Relaxed structures from a DFT study of an adlayer of CH2CHCH2 on Co/Si-terminated CoSi(100)

They can include metastable forms and reference structures, such as a clean host or a free molecule. Learned potentials proposed many of the starting structures, and made any amorphous part.

A slab (C12Co48H20Si48), relaxed in rev-vdW-DF2 with the first 48 atoms held:
128
Lattice="12.4992 0 0 -3.1248 9.3744 0 0 0 27.5" pbc="T T F"
Co 0 2.219 6
Co 6.25 2.219 6
Co 3.125 5.344 6
Co 9.374 5.344 6
Co 0 8.469 6
Co 6.25 8.469 6
Si 0.983 0 6.055
Si 7.232 0 6.055
Si 4.107 3.125 6.055
Si 10.357 3.125 6.055
Si 0.983 6.25 6.055
Si 7.232 6.25 6.055
Si 4.687 0.58 6.874
Si 10.937 0.58 6.874
Co 2.468 1.562 6.929
Co 8.718 1.562 6.929
Si 1.562 3.704 6.874
Si 7.812 3.704 6.874
Co -0.657 4.687 6.929
Co 5.593 4.687 6.929
Si -1.562 6.829 6.874
Si 4.687 6.829 6.874
Co 2.468 7.812 6.929
Co 8.718 7.812 6.929
Co 4.687 2.468 8.21
Co 10.937 2.468 8.21
Co 1.562 5.593 8.21
Co 7.812 5.593 8.21
Co -1.562 8.718 8.21
Co 4.687 8.718 8.21
Si 0.58 1.562 8.264
Si 6.829 1.562 8.264
Si 3.704 4.687 8.264
Si 9.954 4.687 8.264
Si 0.58 7.812 8.264
Si 6.829 7.812 8.264
Co 5.344 0 9.138
Co 11.594 0 9.138
Si 3.125 0.983 9.084
Si 9.374 0.983 9.084
Co 2.219 3.125 9.138
Co 8.469 3.125 9.138
Si 0 4.107 9.084
Si 6.25 4.107 9.084
Co -0.906 6.25 9.138
Co 5.344 6.25 9.138
Si 3.125 7.232 9.084
Si 9.374 7.232 9.084
Co 0.019 2.241 10.415
Co 6.269 2.241 10.415
Co 3.141 5.357 10.423
Co 9.391 5.357 10.423
Co 0.021 8.468 10.409
Co 6.27 8.468 10.409
Si 0.986 0.002 10.472
Si 7.236 0.002 10.472
Si 4.11 3.13 10.491
Si 10.359 3.13 10.491
Si 0.979 6.243 10.511
Si 7.229 6.243 10.511
Si 4.697 0.539 11.337
Si 10.947 0.539 11.337
Co 2.477 1.514 11.305
Co 8.726 1.514 11.305
Si 1.575 3.695 11.285
Si 7.825 3.695 11.285
Si -1.529 6.815 11.314
Si 4.721 6.815 11.314
Co 2.467 7.809 11.332
Co 8.717 7.809 11.332
Co -0.65 4.665 11.407
Co 5.6 4.665 11.407
Co 4.711 2.417 12.542
Co 10.961 2.417 12.542
Co 1.587 5.583 12.622
Co 7.837 5.583 12.622
Co -1.504 8.733 12.557
Co 4.745 8.733 12.557
Si 0.589 1.536 12.826
Si 6.838 1.536 12.826
Si 3.738 4.665 12.853
Si 9.988 4.665 12.853
Si 0.6 7.803 12.878
Si 6.85 7.803 12.878
Co 2.256 3.065 13.305
Co 8.506 3.065 13.305
Si 3.213 7.15 13.411
Si 9.462 7.15 13.411
Co -0.926 6.211 13.527
Co 5.324 6.211 13.527
Si 3.191 0.949 13.579
Si 9.441 0.949 13.579
Si 0.134 3.946 13.607
Si 6.384 3.946 13.607
Co 2.315 9.215 13.556
Co 8.564 9.215 13.556
C -1.214 5.31 15.441
C 5.035 5.31 15.441
C 5.916 0.372 15.504
C 12.166 0.372 15.504
C 3.367 0.79 15.5
C 9.616 0.79 15.5
C -0.431 4.033 15.457
C 5.818 4.033 15.457
C -0.576 6.553 15.537
C 5.674 6.553 15.537
C 1.466 9.292 15.51
C 7.716 9.292 15.51
H -0.103 1.432 15.617
H 6.146 1.432 15.617
H 3.961 5.243 15.646
H 10.211 5.242 15.646
H -1.05 3.172 15.735
H 5.199 3.172 15.735
H 0.498 6.547 15.742
H 6.748 6.547 15.742
H 1.3 8.254 15.793
H 7.549 8.254 15.793
H -2.674 9.07 15.845
H 3.576 9.07 15.845
H -1.121 7.433 15.883
H 5.129 7.433 15.883
H 2.506 0.316 15.987
H 8.755 0.316 15.987
H 3.535 1.778 15.956
H 9.785 1.778 15.956
H 0.446 4.083 16.125
H 6.695 4.083 16.125

A slab (C15Co48H25Si48), relaxed in rev-vdW-DF2 with the first 48 atoms held:
136
Lattice="12.4992 0 0 -3.1248 9.3744 0 0 0 27.5" pbc="T T F"
Co 0 2.219 6
Co 6.25 2.219 6
Co 3.125 5.344 6
Co 9.374 5.344 6
Co 0 8.469 6
Co 6.25 8.469 6
Si 0.983 0 6.055
Si 7.232 0 6.055
Si 4.107 3.125 6.055
Si 10.357 3.125 6.055
Si 0.983 6.25 6.055
Si 7.232 6.25 6.055
Si 4.687 0.58 6.874
Si 10.937 0.58 6.874
Co 2.468 1.562 6.929
Co 8.718 1.562 6.929
Si 1.562 3.704 6.874
Si 7.812 3.704 6.874
Co -0.657 4.687 6.929
Co 5.593 4.687 6.929
Si -1.562 6.829 6.874
Si 4.687 6.829 6.874
Co 2.468 7.812 6.929
Co 8.718 7.812 6.929
Co 4.687 2.468 8.21
Co 10.937 2.468 8.21
Co 1.562 5.593 8.21
Co 7.812 5.593 8.21
Co -1.562 8.718 8.21
Co 4.687 8.718 8.21
Si 0.58 1.562 8.264
Si 6.829 1.562 8.264
Si 3.704 4.687 8.264
Si 9.954 4.687 8.264
Si 0.58 7.812 8.264
Si 6.829 7.812 8.264
Co 5.344 0 9.138
Co 11.594 0 9.138
Si 3.125 0.983 9.084
Si 9.374 0.983 9.084
Co 2.219 3.125 9.138
Co 8.469 3.125 9.138
Si 0 4.107 9.084
Si 6.25 4.107 9.084
Co -0.906 6.25 9.138
Co 5.344 6.25 9.138
Si 3.125 7.232 9.084
Si 9.374 7.232 9.084
Si 0.989 0.011 10.448
Co 0.01 2.225 10.412
Co 6.279 2.235 10.416
Co 9.386 5.339 10.403
Co 3.142 5.37 10.424
Co 0.036 8.476 10.41
Co 6.261 8.489 10.425
Si 10.353 3.1 10.497
Si 4.115 3.15 10.469
Si 0.992 6.246 10.502
Si 7.222 6.244 10.489
Si 4.109 9.37 10.52
Si 10.97 0.526 11.34
Si 4.723 0.576 11.293
Co 2.458 1.583 11.283
Si 1.557 3.681 11.331
Si 7.833 3.663 11.32
Co -0.66 4.652 11.331
Si -1.543 6.814 11.269
Si 4.7 6.818 11.332
Co 8.719 7.788 11.309
Co 8.733 1.515 11.415
Co 5.592 4.67 11.388
Co 2.465 7.794 11.421
Co 4.736 2.486 12.533
Co -1.513 8.743 12.504
Co 10.971 2.4 12.587
Co 1.562 5.525 12.594
Co 7.824 5.555 12.567
Co 4.711 8.695 12.613
Si 0.579 1.552 12.795
Si 9.982 4.593 12.785
Si 3.694 4.654 12.841
Si 0.596 7.77 12.836
Si 6.85 1.53 12.873
Si 6.855 7.793 12.895
Si 3.203 0.94 13.338
Co -0.948 6.199 13.386
Si 9.44 7.016 13.367
Co 8.527 3.034 13.487
Co 5.367 6.183 13.489
Co 2.145 9.366 13.527
Co 2.24 2.975 13.583
Si 6.372 3.978 13.605
Si -0.003 4.066 13.642
Si 3.216 7.125 13.633
Co 8.647 9.157 13.55
Si 9.585 0.812 13.68
C -2.28 6.985 15.165
C -2.57 8.459 15.234
H -1.68 9.086 15.184
H -1.188 6.761 15.317
C 9.001 3.558 15.433
C 5.758 4.07 15.437
C 5.103 5.411 15.421
C 1.747 8.495 15.397
C 5.522 0.358 15.532
C 9.081 1.032 15.525
C 8.336 2.322 15.458
C 1.668 3.564 15.498
C 0.176 3.733 15.537
C 5.86 6.593 15.455
C 2.531 7.221 15.451
C 2.312 2.315 15.574
H 5.045 3.264 15.639
H 10.081 3.588 15.588
H 6.941 6.52 15.606
H 0.671 8.438 15.599
C 8.721 9.054 15.624
H 7.284 2.297 15.732
H 2.259 4.453 15.722
H 8.47 4.465 15.724
H 4.057 5.452 15.723
H 1.892 6.359 15.679
H 6.579 0.35 15.796
H 1.71 1.442 15.831
H -0.335 2.802 15.827
H 9.628 6.352 15.839
H 5.409 7.523 15.804
H 8.474 0.197 15.901
H 4.973 1.234 15.872
H 3.337 2.28 15.945
H 11.897 0.696 16.019
H 7.917 8.438 16.034
H 9.972 1.122 16.16
H 6.562 4.029 16.186
H -0.154 4.555 16.189
H 3.333 7.286 16.204

A slab (C15Co48H25Si48), relaxed in rev-vdW-DF2 with the first 48 atoms held:
136
Lattice="12.4992 0 0 -3.1248 9.3744 0 0 0 27.5" pbc="T T F"
Co 0 2.219 6
Co 6.25 2.219 6
Co 3.125 5.344 6
Co 9.374 5.344 6
Co 0 8.469 6
Co 6.25 8.469 6
Si 0.983 0 6.055
Si 7.232 0 6.055
Si 4.107 3.125 6.055
Si 10.357 3.125 6.055
Si 0.983 6.25 6.055
Si 7.232 6.25 6.055
Si 4.687 0.58 6.874
Si 10.937 0.58 6.874
Co 2.468 1.562 6.929
Co 8.718 1.562 6.929
Si 1.562 3.704 6.874
Si 7.812 3.704 6.874
Co -0.657 4.687 6.929
Co 5.593 4.687 6.929
Si -1.562 6.829 6.874
Si 4.687 6.829 6.874
Co 2.468 7.812 6.929
Co 8.718 7.812 6.929
Co 4.687 2.468 8.21
Co 10.937 2.468 8.21
Co 1.562 5.593 8.21
Co 7.812 5.593 8.21
Co -1.562 8.718 8.21
Co 4.687 8.718 8.21
Si 0.58 1.562 8.264
Si 6.829 1.562 8.264
Si 3.704 4.687 8.264
Si 9.954 4.687 8.264
Si 0.58 7.812 8.264
Si 6.829 7.812 8.264
Co 5.344 0 9.138
Co 11.594 0 9.138
Si 3.125 0.983 9.084
Si 9.374 0.983 9.084
Co 2.219 3.125 9.138
Co 8.469 3.125 9.138
Si 0 4.107 9.084
Si 6.25 4.107 9.084
Co -0.906 6.25 9.138
Co 5.344 6.25 9.138
Si 3.125 7.232 9.084
Si 9.374 7.232 9.084
Co 0.017 2.245 10.412
Co 6.281 2.239 10.417
Co 9.395 5.347 10.41
Co 3.139 5.36 10.424
Co 0.028 8.473 10.418
Co 6.254 8.473 10.409
Si 4.115 3.143 10.47
Si 10.357 3.132 10.494
Si 0.985 6.243 10.512
Si 7.227 6.231 10.487
Si -2.139 9.368 10.473
Si 4.105 9.37 10.496
Si 4.717 0.563 11.296
Si 10.943 0.563 11.264
Co 2.458 1.563 11.299
Si 1.571 3.673 11.341
Si 7.855 3.67 11.327
Si -1.545 6.806 11.33
Si 4.695 6.802 11.326
Co 8.73 7.753 11.301
Co 8.732 1.526 11.371
Co -0.666 4.678 11.371
Co 5.604 4.659 11.386
Co 2.462 7.785 11.405
Co 4.738 2.472 12.527
Co 10.978 2.453 12.562
Co 1.575 5.513 12.608
Co 7.844 5.565 12.569
Co -1.526 8.719 12.554
Co 4.686 8.697 12.573
Si 6.856 1.542 12.818
Si 0.602 1.581 12.817
Si 3.712 4.637 12.843
Si 0.6 7.763 12.838
Si 6.825 7.79 12.804
Si 9.967 4.681 12.863
Co 8.525 9.307 13.263
Si 3.215 0.901 13.381
Co 8.563 3.006 13.494
Co -0.88 6.18 13.527
Co 5.377 6.165 13.48
Si 9.402 7.181 13.541
Co 2.191 9.367 13.531
Si 9.542 0.809 13.577
Co 2.285 2.96 13.589
Si 6.409 3.973 13.599
Si 3.217 7.097 13.616
Si 0.005 4.039 13.658
C 5.824 4.007 15.431
C 5.118 5.318 15.404
C 2.895 8.831 15.423
C 9.311 0.917 15.494
C 8.462 2.145 15.483
C 9.042 3.417 15.469
C 0.153 3.511 15.514
C 1.65 3.474 15.504
C -1.823 6.304 15.502
C 5.802 6.542 15.458
C -0.515 6.779 15.49
C 9.468 7.178 15.474
C 2.771 7.351 15.481
H 3.907 9.226 15.496
C 4.955 0.347 15.562
C 2.387 2.279 15.57
H -0.267 2.501 15.639
H 5.129 3.187 15.633
H 10.123 3.457 15.605
H 4.055 5.291 15.641
H 6.879 6.532 15.616
H -0.345 7.852 15.586
H 7.404 2.029 15.728
H 1.745 7.048 15.672
H 1.848 1.35 15.793
H 5.178 1.386 15.798
H 8.489 4.295 15.802
H 2.154 4.414 15.752
H 10.51 5.269 15.784
H 5.301 7.44 15.813
H 3.406 2.321 15.949
H 0.267 6.133 15.886
H 9.656 8.188 15.868
H 0.873 9.358 15.944
H 8.853 0.044 15.971
H 10.297 1.095 15.954
H 8.614 6.73 15.993
H 6.636 3.982 16.172
H 3.423 6.898 16.239
H -0.259 4.181 16.283

A slab (C15Co48H25Si48), relaxed in rev-vdW-DF2 with the first 48 atoms held:
136
Lattice="12.4992 0 0 -3.1248 9.3744 0 0 0 27.5" pbc="T T F"
Co 0 2.219 6
Co 6.25 2.219 6
Co 3.125 5.344 6
Co 9.374 5.344 6
Co 0 8.469 6
Co 6.25 8.469 6
Si 0.983 0 6.055
Si 7.232 0 6.055
Si 4.107 3.125 6.055
Si 10.357 3.125 6.055
Si 0.983 6.25 6.055
Si 7.232 6.25 6.055
Si 4.687 0.58 6.874
Si 10.937 0.58 6.874
Co 2.468 1.562 6.929
Co 8.718 1.562 6.929
Si 1.562 3.704 6.874
Si 7.812 3.704 6.874
Co -0.657 4.687 6.929
Co 5.593 4.687 6.929
Si -1.562 6.829 6.874
Si 4.687 6.829 6.874
Co 2.468 7.812 6.929
Co 8.718 7.812 6.929
Co 4.687 2.468 8.21
Co 10.937 2.468 8.21
Co 1.562 5.593 8.21
Co 7.812 5.593 8.21
Co -1.562 8.718 8.21
Co 4.687 8.718 8.21
Si 0.58 1.562 8.264
Si 6.829 1.562 8.264
Si 3.704 4.687 8.264
Si 9.954 4.687 8.264
Si 0.58 7.812 8.264
Si 6.829 7.812 8.264
Co 5.344 0 9.138
Co 11.594 0 9.138
Si 3.125 0.983 9.084
Si 9.374 0.983 9.084
Co 2.219 3.125 9.138
Co 8.469 3.125 9.138
Si 0 4.107 9.084
Si 6.25 4.107 9.084
Co -0.906 6.25 9.138
Co 5.344 6.25 9.138
Si 3.125 7.232 9.084
Si 9.374 7.232 9.084
Si 0.988 0.013 10.448
Co 0.014 2.229 10.408
Co 6.277 2.234 10.418
Co 9.387 5.338 10.401
Co 3.139 5.366 10.427
Co 0.036 8.477 10.409
Co 6.262 8.491 10.422
Si 10.355 3.1 10.498
Si 4.114 3.15 10.473
Si 0.991 6.242 10.502
Si 7.222 6.245 10.486
Si 4.111 9.371 10.516
Si 10.973 0.53 11.338
Si 4.728 0.57 11.295
Co 2.458 1.58 11.288
Si 7.831 3.661 11.315
Co -0.661 4.655 11.333
Si -1.547 6.811 11.269
Si 4.699 6.816 11.327
Co 8.717 7.788 11.304
Co 8.738 1.515 11.414
Si 1.562 3.677 11.351
Co 5.589 4.671 11.387
Co 2.467 7.788 11.416
Co 4.733 2.477 12.539
Co -1.514 8.731 12.498
Co 10.977 2.405 12.586
Co 1.554 5.532 12.601
Co 7.828 5.553 12.557
Co 4.711 8.694 12.606
Si 0.585 1.554 12.812
Si 9.981 4.596 12.79
Si 0.597 7.764 12.828
Si 6.85 1.524 12.87
Si 3.691 4.651 12.87
Si 6.859 7.801 12.888
Si 3.213 0.905 13.333
Co -0.958 6.209 13.394
Si 9.428 7.022 13.37
Co 8.52 3.034 13.476
Co 5.383 6.187 13.476
Co 8.645 9.165 13.544
Co 2.156 9.344 13.524
Co 2.283 2.926 13.581
Si 6.37 3.984 13.6
Si -0.013 4.071 13.633
Si 3.23 7.112 13.63
Si 9.587 0.817 13.676
C -2.276 7.028 15.162
C -2.573 8.505 15.233
H -1.69 9.149 15.217
H -1.182 6.803 15.309
C 8.306 2.325 15.439
C 8.969 3.563 15.414
C 5.818 4.116 15.447
C 5.178 5.463 15.428
C 5.947 6.636 15.418
C 1.73 8.455 15.385
C 5.438 0.35 15.54
C 9.043 1.03 15.512
C 1.296 2.762 15.477
C 0.103 3.661 15.519
H 7.03 6.556 15.542
C 2.566 7.215 15.453
C 2.604 3.238 15.593
H 10.044 3.602 15.57
H 0.652 8.347 15.551
C 8.699 9.068 15.617
H 1.114 1.702 15.657
H 7.253 2.302 15.71
H 5.114 3.319 15.696
H 8.443 4.473 15.703
H 1.979 6.324 15.717
H 6.483 0.399 15.845
H 2.753 4.289 15.838
H 4.147 5.53 15.763
H 5.511 7.574 15.764
H 8.412 0.2 15.857
H 4.827 1.196 15.855
H 3.379 2.56 15.947
H -0.778 3.149 15.922
H 9.644 6.401 15.852
H 11.838 0.707 16.021
H 7.908 8.428 16.014
H 0.289 4.576 16.104
H 9.914 1.099 16.176
H 6.647 4.087 16.166
H 3.385 7.34 16.181

A slab (C15Co48H25Si48), relaxed in rev-vdW-DF2 with the first 48 atoms held:
136
Lattice="12.4992 0 0 -3.1248 9.3744 0 0 0 27.5" pbc="T T F"
Co 0 2.219 6
Co 6.25 2.219 6
Co 3.125 5.344 6
Co 9.374 5.344 6
Co 0 8.469 6
Co 6.25 8.469 6
Si 0.983 0 6.055
Si 7.232 0 6.055
Si 4.107 3.125 6.055
Si 10.357 3.125 6.055
Si 0.983 6.25 6.055
Si 7.232 6.25 6.055
Si 4.687 0.58 6.874
Si 10.937 0.58 6.874
Co 2.468 1.562 6.929
Co 8.718 1.562 6.929
Si 1.562 3.704 6.874
Si 7.812 3.704 6.874
Co -0.657 4.687 6.929
Co 5.593 4.687 6.929
Si -1.562 6.829 6.874
Si 4.687 6.829 6.874
Co 2.468 7.812 6.929
Co 8.718 7.812 6.929
Co 4.687 2.468 8.21
Co 10.937 2.468 8.21
Co 1.562 5.593 8.21
Co 7.812 5.593 8.21
Co -1.562 8.718 8.21
Co 4.687 8.718 8.21
Si 0.58 1.562 8.264
Si 6.829 1.562 8.264
Si 3.704 4.687 8.264
Si 9.954 4.687 8.264
Si 0.58 7.812 8.264
Si 6.829 7.812 8.264
Co 5.344 0 9.138
Co 11.594 0 9.138
Si 3.125 0.983 9.084
Si 9.374 0.983 9.084
Co 2.219 3.125 9.138
Co 8.469 3.125 9.138
Si 0 4.107 9.084
Si 6.25 4.107 9.084
Co -0.906 6.25 9.138
Co 5.344 6.25 9.138
Si 3.125 7.232 9.084
Si 9.374 7.232 9.084
Co 0.015 2.219 10.402
Co 6.275 2.237 10.419
Co 3.152 5.371 10.419
Co 9.385 5.353 10.406
Co 0.026 8.482 10.411
Co 6.265 8.488 10.42
Si 4.116 3.146 10.476
Si 10.352 3.101 10.487
Si 0.99 6.25 10.491
Si 7.227 6.251 10.493
Si -2.145 9.37 10.486
Si 4.109 9.373 10.508
Si 10.972 0.537 11.326
Si 4.714 0.575 11.305
Co 2.451 1.569 11.309
Si 1.573 3.671 11.33
Si 7.834 3.67 11.318
Co -0.646 4.622 11.297
Si -1.549 6.806 11.266
Si 4.705 6.818 11.326
Co 8.732 1.522 11.395
Co 5.592 4.67 11.383
Co 2.466 7.797 11.402
Co 8.729 7.77 11.372
Co 4.73 2.48 12.547
Co 10.979 2.431 12.564
Co 1.593 5.54 12.551
Co 7.839 5.562 12.554
Co -1.517 8.698 12.564
Co 4.706 8.7 12.593
Si 9.973 4.659 12.797
Si 0.613 7.796 12.834
Si 6.851 1.534 12.864
Si 0.594 1.558 12.85
Si 3.712 4.662 12.856
Si 6.855 7.794 12.855
Co -0.848 6.173 13.274
Si 3.183 0.918 13.379
Co 8.538 3.031 13.466
Co 5.386 6.188 13.477
Co 8.581 9.246 13.482
Co 2.155 9.364 13.528
Si 9.541 0.837 13.623
Co 2.281 2.974 13.571
Si 0.031 4.044 13.569
Si 6.394 3.997 13.597
Si 9.533 7.046 13.568
Si 3.233 7.121 13.619
C 12.327 0.289 15.421
C 8.335 2.274 15.43
C 9.025 3.494 15.412
C 5.863 4.114 15.45
C 5.177 5.437 15.431
C 5.911 6.624 15.424
C 2.574 7.235 15.444
C 1.715 8.459 15.374
H 0.917 0.277 15.492
C 5.385 0.368 15.549
C 9.039 0.959 15.481
C 1.339 3.034 15.519
C 2.646 3.503 15.535
H 10.104 3.498 15.542
C 0.138 3.921 15.498
H 6.986 6.547 15.548
C 9.337 7.157 15.49
H 0.637 8.32 15.516
C 8.56 8.431 15.493
H 7.282 2.276 15.706
H 5.208 3.286 15.729
H 8.53 4.408 15.73
H 2.793 4.569 15.65
H 1.996 6.348 15.733
H 8.372 0.139 15.779
H 11.823 1.189 15.772
H 1.176 2.006 15.809
H 4.152 5.489 15.773
H 5.455 7.549 15.776
H 7.521 8.399 15.808
H 6.423 0.449 15.874
H 4.741 1.191 15.86
H 3.427 2.86 15.935
H 0.322 4.908 15.949
H -2.167 7.27 15.95
H -0.72 3.458 15.997
H 8.824 6.311 15.96
H 6.717 4.13 16.14
H 9.903 0.977 16.162
H 3.399 7.375 16.163

A slab (C18Co48H30Si48), relaxed in rev-vdW-DF2 with the first 48 atoms held:
144
Lattice="12.4992 0 0 -3.1248 9.3744 0 0 0 27.5" pbc="T T F"
Co 0 2.219 6
Co 6.25 2.219 6
Co 3.125 5.344 6
Co 9.374 5.344 6
Co 0 8.469 6
Co 6.25 8.469 6
Si 0.983 0 6.055
Si 7.232 0 6.055
Si 4.107 3.125 6.055
Si 10.357 3.125 6.055
Si 0.983 6.25 6.055
Si 7.232 6.25 6.055
Si 4.687 0.58 6.874
Si 10.937 0.58 6.874
Co 2.468 1.562 6.929
Co 8.718 1.562 6.929
Si 1.562 3.704 6.874
Si 7.812 3.704 6.874
Co -0.657 4.687 6.929
Co 5.593 4.687 6.929
Si -1.562 6.829 6.874
Si 4.687 6.829 6.874
Co 2.468 7.812 6.929
Co 8.718 7.812 6.929
Co 4.687 2.468 8.21
Co 10.937 2.468 8.21
Co 1.562 5.593 8.21
Co 7.812 5.593 8.21
Co -1.562 8.718 8.21
Co 4.687 8.718 8.21
Si 0.58 1.562 8.264
Si 6.829 1.562 8.264
Si 3.704 4.687 8.264
Si 9.954 4.687 8.264
Si 0.58 7.812 8.264
Si 6.829 7.812 8.264
Co 5.344 0 9.138
Co 11.594 0 9.138
Si 3.125 0.983 9.084
Si 9.374 0.983 9.084
Co 2.219 3.125 9.138
Co 8.469 3.125 9.138
Si 0 4.107 9.084
Si 6.25 4.107 9.084
Co -0.906 6.25 9.138
Co 5.344 6.25 9.138
Si 3.125 7.232 9.084
Si 9.374 7.232 9.084
Co 0.019 2.235 10.407
Co 6.268 2.235 10.407
Co 3.144 5.36 10.407
Co 9.393 5.36 10.407
Co 0.019 8.485 10.407
Co 6.268 8.485 10.407
Si 4.106 3.12 10.489
Si 10.356 3.12 10.489
Si 0.982 6.245 10.489
Si 7.231 6.245 10.489
Si -2.143 9.37 10.489
Si 4.106 9.37 10.489
Si 4.709 0.55 11.31
Si 10.958 0.55 11.31
Si 1.584 3.675 11.31
Si 7.834 3.675 11.31
Si -1.541 6.8 11.31
Si 4.709 6.8 11.31
Co 2.467 1.526 11.37
Co 8.717 1.526 11.37
Co -0.657 4.651 11.37
Co 5.592 4.651 11.37
Co 2.467 7.776 11.37
Co 8.717 7.776 11.37
Co 4.719 2.436 12.551
Co 10.968 2.436 12.551
Co 1.594 5.561 12.551
Co 7.844 5.561 12.551
Co -1.531 8.685 12.551
Co 4.719 8.685 12.551
Si 0.597 1.537 12.83
Si 6.846 1.537 12.83
Si 3.722 4.662 12.83
Si 9.971 4.662 12.83
Si 0.597 7.787 12.83
Si 6.847 7.787 12.83
Co 2.262 3.038 13.469
Co 8.511 3.038 13.469
Co -0.863 6.163 13.469
Co 5.386 6.163 13.469
Co 2.262 9.288 13.469
Co 8.511 9.288 13.469
Si 3.256 0.86 13.575
Si 9.506 0.86 13.575
Si 0.132 3.985 13.575
Si 6.381 3.985 13.575
Si 3.256 7.109 13.575
Si 9.506 7.109 13.575
C 1.868 2.158 15.343
C 8.118 2.158 15.343
C -1.256 5.283 15.343
C 4.993 5.283 15.343
C 1.868 8.408 15.344
C 8.118 8.408 15.343
C 2.648 0.891 15.401
C 8.898 0.891 15.401
C -0.477 4.016 15.401
C 5.773 4.016 15.401
C 2.648 7.141 15.401
C 8.898 7.141 15.401
C 5.671 0.25 15.475
C 11.92 0.25 15.475
H 0.803 2.118 15.54
H 7.053 2.118 15.54
C 2.546 3.374 15.475
C 8.796 3.374 15.474
H 3.928 5.242 15.54
H 10.178 5.242 15.54
C -0.579 6.499 15.474
C 5.671 6.499 15.475
H 0.803 8.367 15.54
H 7.053 8.367 15.54
H 5.181 3.123 15.62
H 11.431 3.123 15.621
H 2.056 6.248 15.62
H 8.306 6.248 15.621
H -1.069 9.373 15.62
H 5.181 9.373 15.62
H 0.463 0.19 15.758
H 6.713 0.19 15.758
H 5.161 1.145 15.82
H 11.411 1.145 15.82
H 3.588 3.314 15.757
H 9.838 3.314 15.757
H 2.037 4.269 15.82
H 8.286 4.269 15.82
H 0.463 6.439 15.757
H 6.713 6.439 15.757
H -1.088 7.395 15.82
H 5.161 7.394 15.82
H 3.44 0.958 16.155
H 9.69 0.958 16.155
H 0.316 4.084 16.155
H 6.566 4.083 16.155
H 3.441 7.209 16.155
H 9.691 7.209 16.155

A slab (C18Co48H30Si48), relaxed in rev-vdW-DF2 with the first 48 atoms held:
144
Lattice="12.4992 0 0 -3.1248 9.3744 0 0 0 27.5" pbc="T T F"
Co 0 2.219 6
Co 6.25 2.219 6
Co 3.125 5.344 6
Co 9.374 5.344 6
Co 0 8.469 6
Co 6.25 8.469 6
Si 0.983 0 6.055
Si 7.232 0 6.055
Si 4.107 3.125 6.055
Si 10.357 3.125 6.055
Si 0.983 6.25 6.055
Si 7.232 6.25 6.055
Si 4.687 0.58 6.874
Si 10.937 0.58 6.874
Co 2.468 1.562 6.929
Co 8.718 1.562 6.929
Si 1.562 3.704 6.874
Si 7.812 3.704 6.874
Co -0.657 4.687 6.929
Co 5.593 4.687 6.929
Si -1.562 6.829 6.874
Si 4.687 6.829 6.874
Co 2.468 7.812 6.929
Co 8.718 7.812 6.929
Co 4.687 2.468 8.21
Co 10.937 2.468 8.21
Co 1.562 5.593 8.21
Co 7.812 5.593 8.21
Co -1.562 8.718 8.21
Co 4.687 8.718 8.21
Si 0.58 1.562 8.264
Si 6.829 1.562 8.264
Si 3.704 4.687 8.264
Si 9.954 4.687 8.264
Si 0.58 7.812 8.264
Si 6.829 7.812 8.264
Co 5.344 0 9.138
Co 11.594 0 9.138
Si 3.125 0.983 9.084
Si 9.374 0.983 9.084
Co 2.219 3.125 9.138
Co 8.469 3.125 9.138
Si 0 4.107 9.084
Si 6.25 4.107 9.084
Co -0.906 6.25 9.138
Co 5.344 6.25 9.138
Si 3.125 7.232 9.084
Si 9.374 7.232 9.084
Co 0.017 2.216 10.407
Co 6.263 2.233 10.412
Co 3.152 5.365 10.412
Co 9.392 5.367 10.409
Co 0.019 8.49 10.418
Co 6.272 8.483 10.413
Si 4.106 3.123 10.496
Si 10.352 3.114 10.481
Si 7.234 6.247 10.5
Si 0.99 6.264 10.471
Si -2.14 9.362 10.507
Si 4.106 9.371 10.492
Si 10.964 0.541 11.309
Si 4.698 0.562 11.317
Si 1.579 3.693 11.287
Si 7.834 3.678 11.303
Co -0.661 4.672 11.276
Si -1.532 6.789 11.327
Si 4.712 6.805 11.312
Co 2.461 1.539 11.393
Co 8.724 1.522 11.372
Co 5.601 4.653 11.377
Co 2.467 7.79 11.375
Co 8.735 7.762 11.395
Co 1.61 5.597 12.533
Co 4.699 2.447 12.57
Co 10.962 2.437 12.557
Co 7.859 5.552 12.566
Co -1.525 8.653 12.587
Co 4.719 8.689 12.558
Si 0.602 1.514 12.834
Si 6.838 1.537 12.83
Si 3.722 4.664 12.837
Si 0.59 7.777 12.841
Si 6.854 7.784 12.835
Si 9.997 4.66 12.872
Co 8.531 3.026 13.434
Si 0.058 4.002 13.368
Co 2.171 3.103 13.483
Co -0.792 6.046 13.544
Co 5.399 6.161 13.458
Co 2.244 9.308 13.468
Co 8.53 9.274 13.46
Si 9.501 0.835 13.593
Si 3.225 0.88 13.615
Si 6.386 3.966 13.593
Si 9.559 7.05 13.646
Si 3.255 7.116 13.593
C 5.738 0.356 15.435
C 12.037 0.374 15.417
C 1.866 2.316 15.402
C 8.321 2.298 15.4
C 9.05 3.493 15.368
C 5.853 4.082 15.444
C 5.116 5.376 15.391
C 5.841 6.569 15.417
C 2.742 7.25 15.447
C 1.938 8.504 15.394
C 8.256 8.517 15.416
C 9.027 0.99 15.458
C 2.706 1.081 15.473
H 10.131 3.458 15.507
C 2.467 3.575 15.46
C 9.077 7.281 15.494
H 0.595 0.329 15.618
H 6.8 0.313 15.635
H 0.805 2.261 15.63
H 0.592 5.99 15.63
C -0.49 6.126 15.57
H 6.905 6.483 15.589
H 0.882 8.439 15.65
H 11.548 1.302 15.705
H 7.278 2.317 15.701
H 3.52 3.614 15.711
H 1.878 4.442 15.748
H 8.583 4.426 15.681
H 4.068 5.39 15.666
H -0.721 7.187 15.747
H 7.203 8.46 15.658
H 8.404 0.158 15.802
H 5.256 1.272 15.759
H 5.236 3.229 15.753
H 2.184 6.391 15.827
H 5.384 7.496 15.757
H 2.202 0.194 15.878
H 8.575 6.42 15.948
H 9.888 1.051 16.132
H 3.576 1.264 16.116
H 6.707 4.154 16.131
H 3.617 7.391 16.094
H 9.996 7.475 16.063
C -1.14 5.276 16.579
H 10.297 5.45 16.761
H 0.512 4.096 17.26
C -0.551 4.329 17.334
H -1.124 3.767 18.073
